Relaxed structures from a DFT study of the gas-phase addition MoOCl3 + CH3OH → Mo(CH3O)(OH)Cl3

They can include metastable forms and fragments. Learned potentials proposed many of the starting structures.

A free molecule (1 C, 3 Cl, 4 H, 1 Mo and 2 O atoms, doublet), relaxed in ωB97X-D3(BJ):
11
pbc="F F F"
Mo 0.003 0.861 0.703
C 0.15 -1.846 -0.655
H -0.902 -2.081 -0.871
H 0.679 -2.745 -0.312
H 0.642 -1.419 -1.544
O 0.214 -0.88 0.387
Cl -1.306 0.623 2.565
Cl 1.143 1.301 -1.322
Cl 1.675 1.783 1.875
O -1.251 2.039 0.033
H -1.046 2.365 -0.859

The reactants' complex (1 C, 3 Cl, 4 H, 1 Mo and 2 O atoms, doublet), relaxed in ωB97X-D3(BJ):
11
pbc="F F F"
Mo 0.275 1.299 0.653
Cl 1.476 2.084 -1.16
Cl 0.991 3.013 1.961
Cl 0.676 -0.227 2.315
O -1.325 1.588 0.485
C -0.582 -1.569 -0.548
H -0.207 -2.399 -1.162
H -1.578 -1.247 -0.887
H -0.619 -1.869 0.505
O 0.347 -0.467 -0.625
H 0.545 -0.206 -1.537
